Relaxed point defects in Hf5O2N5 (C2/m)

Each is one defect in a periodic cell, named by the atoms that it adds and removes. Nearby atoms may have rearranged, and its site needn't be the most stable one. Unless it was free, the lattice is the bulk crystal's, which may come from another functional.

One interstitial Si atom (Hf30N30O12Si), relaxed in r2SCAN with the lattice free:
73
Lattice="0 -9.2521 0 -2.7885 4.6261 -8.7313 10.4747 0 -0.0052" pbc="T T T"
Hf 2.487 -3.072 -8.673
Hf 2.487 -0.013 -8.673
Hf 2.466 3.084 -8.713
N -1.251 -3.07 -8.254
N -1.251 -0.015 -8.254
N -1.23 3.084 -8.313
N 3.959 -4.6 -8.245
N 3.982 -1.542 -8.237
N 3.959 1.515 -8.245
Hf -0.126 -4.632 -7.079
Hf -0.126 1.548 -7.079
Hf 5.135 -3.081 -7.028
Hf -0.122 -1.542 -7.043
Hf 5.135 -0.004 -7.028
Hf 5.115 3.084 -7.013
O 6.716 -4.643 -6.933
O 6.702 -1.542 -6.892
O 6.716 1.558 -6.933
O 1.456 3.084 -6.866
O 1.456 -3.086 -6.845
O 1.456 0.001 -6.845
N -1.16 -6.169 -5.679
N 4.051 -4.639 -5.651
N 4.051 1.554 -5.651
N -1.142 -3.081 -5.633
N 4.05 -1.542 -5.646
N -1.142 -0.004 -5.633
Hf 7.845 -4.626 -5.082
Hf 7.847 -1.542 -5.098
Hf 7.845 1.541 -5.082
Hf 2.586 -6.169 -5.026
Hf 2.594 -3.075 -5.006
Hf 2.594 -0.01 -5.006
N 6.442 -6.169 -4.477
N 6.418 -3.103 -4.505
N 6.418 0.018 -4.505
N 1.215 -4.636 -4.388
N 1.215 1.552 -4.388
N 1.243 -1.542 -4.317
Hf 5.116 -4.626 -3.755
Hf 5.116 1.541 -3.755
Hf -0.149 -6.169 -3.703
Hf -0.125 -3.141 -3.651
Hf 5.131 -1.542 -3.728
Hf -0.125 0.056 -3.651
N 3.665 -6.169 -3.087
N 8.827 -4.671 -3.114
N 3.698 -3.09 -3.1
N 8.523 -1.542 -3.128
N 3.698 0.005 -3.1
N 8.827 1.586 -3.114
O 6.233 -7.666 -1.859
O 1.066 -6.169 -1.868
O 6.233 -4.671 -1.859
O 1.267 -3.248 -1.874
O 6.182 -1.542 -1.85
O 1.267 0.163 -1.874
Si 9.689 -1.542 -1.84
Hf 2.657 -1.542 -1.675
Hf 2.72 -7.684 -1.648
Hf 7.862 -6.169 -1.643
Hf 2.72 -4.653 -1.648
Hf 7.747 -3.184 -1.59
Hf 7.747 0.099 -1.59
N 8.974 -7.673 -0.441
N 3.787 -6.169 -0.401
N 8.974 -4.664 -0.441
N 3.791 -3.092 -0.443
N 8.765 -1.542 -0.367
N 3.791 0.007 -0.443
Hf 0.065 -9.194 -0.084
Hf 0.065 -3.143 -0.084
Hf 0.042 -6.169 -0.018
